Relaxed structures: Im-3m Nb(110) on Pm-3m YbHg(110)

8 cells of Nb(110) on 3 of YbHg(110), with [001] along [1-11]; the film is strained by −4.4% and −4.4% in the plane and +7.1% along its normal. The learned potential PET-MAD placed the film on the substrate, for up to three pairs of terminations. DFT then relaxed up to 6 Å on each side of the interface, with the rest of the substrate held and the rest of the film rigid, and the same atoms of each slab alone.

The interface (Hg15Nb40Yb15), relaxed in r2SCAN+rVV10:
70
Lattice="3.6372 5.1437 0 -7.2743 5.1437 0 0 0 38.4" pbc="T T F"
Yb 0 0.004 7.511
Yb -3.637 5.147 7.511
Yb 0 5.147 7.511
Hg -1.822 2.576 7.712
Hg 1.815 2.576 7.712
Hg -1.822 7.719 7.712
Hg -5.453 5.148 10.188
Hg -1.816 5.148 10.188
Hg 1.821 5.148 10.188
Yb -3.639 2.573 10.327
Yb -0.001 2.573 10.327
Yb -3.639 7.716 10.327
Yb 0 0 12.972
Hg -1.819 2.572 12.972
Hg 1.819 2.572 12.972
Yb -3.637 5.144 12.972
Yb 0 5.144 12.972
Hg -1.819 7.716 12.972
Hg -5.438 5.144 15.526
Hg -1.838 5.128 15.526
Yb 0 2.565 15.626
Hg 1.818 5.137 15.572
Yb -3.625 7.731 15.671
Yb -0.014 7.685 15.671
Yb 0.074 0.141 18.141
Yb -0.076 4.981 18.141
Yb -3.638 5.132 18.129
Hg -2.026 2.472 18.431
Hg -5.249 7.792 18.431
Hg -1.821 7.703 18.453
Nb -0.95 1.271 21.018
Nb 0.941 3.841 21.018
Nb -4.555 3.879 21.005
Nb -1.777 3.922 21.019
Nb -5.504 6.335 21.018
Nb -2.726 6.38 21.006
Nb 0.006 6.46 20.968
Nb -3.651 8.942 20.968
Nb -2.715 2.564 23.442
Nb -4.567 7.691 23.442
Nb -1.822 7.7 23.435
Nb -0.004 2.556 23.465
Nb -6.389 5.115 23.463
Nb -3.641 5.128 23.469
Nb -0.893 5.14 23.463
Nb 1.814 5.127 23.462
Nb -0.914 1.269 25.915
Nb -4.551 3.841 25.915
Nb -1.823 3.841 25.915
Nb 0.905 3.841 25.915
Nb -5.46 6.413 25.915
Nb -2.732 6.413 25.915
Nb -0.004 6.413 25.915
Nb -3.642 8.985 25.915
Nb -2.732 2.555 28.397
Nb -0.005 2.555 28.397
Nb -6.37 5.127 28.397
Nb -3.642 5.127 28.397
Nb -0.914 5.127 28.397
Nb 1.814 5.127 28.397
Nb -4.551 7.699 28.397
Nb -1.823 7.699 28.397
Nb -0.913 1.269 30.765
Nb -4.55 3.841 30.765
Nb -1.822 3.841 30.765
Nb 0.906 3.841 30.765
Nb -5.459 6.413 30.765
Nb -2.731 6.413 30.765
Nb -0.003 6.413 30.765
Nb -3.64 8.985 30.765

The strained slab of Im-3m Nb(110) alone (Nb40), relaxed in r2SCAN+rVV10:
40
Lattice="3.6372 5.1437 0 -7.2743 5.1437 0 0 0 23.04" pbc="T T F"
Nb -0.915 1.266 6.68
Nb -4.552 3.837 6.68
Nb -1.824 3.837 6.68
Nb 0.904 3.837 6.68
Nb -5.461 6.409 6.68
Nb -2.733 6.409 6.68
Nb -0.005 6.409 6.68
Nb -3.642 8.981 6.68
Nb -2.733 2.551 9.069
Nb -0.005 2.551 9.069
Nb -6.37 5.123 9.069
Nb -3.642 5.123 9.069
Nb -0.914 5.123 9.069
Nb 1.813 5.123 9.069
Nb -4.552 7.695 9.069
Nb -1.824 7.695 9.069
Nb -0.914 1.265 11.518
Nb -4.552 3.837 11.518
Nb -1.824 3.837 11.518
Nb 0.904 3.837 11.518
Nb -5.461 6.409 11.518
Nb -2.733 6.409 11.518
Nb -0.005 6.409 11.518
Nb -3.642 8.98 11.518
Nb -2.733 2.551 14
Nb -0.005 2.551 14
Nb -6.37 5.123 14
Nb -3.643 5.123 14
Nb -0.915 5.123 14
Nb 1.813 5.123 14
Nb -4.552 7.694 14
Nb -1.824 7.694 14
Nb -0.914 1.265 16.368
Nb -4.551 3.836 16.368
Nb -1.823 3.836 16.368
Nb 0.905 3.836 16.368
Nb -5.46 6.408 16.368
Nb -2.732 6.408 16.368
Nb -0.004 6.408 16.368
Nb -3.641 8.98 16.368
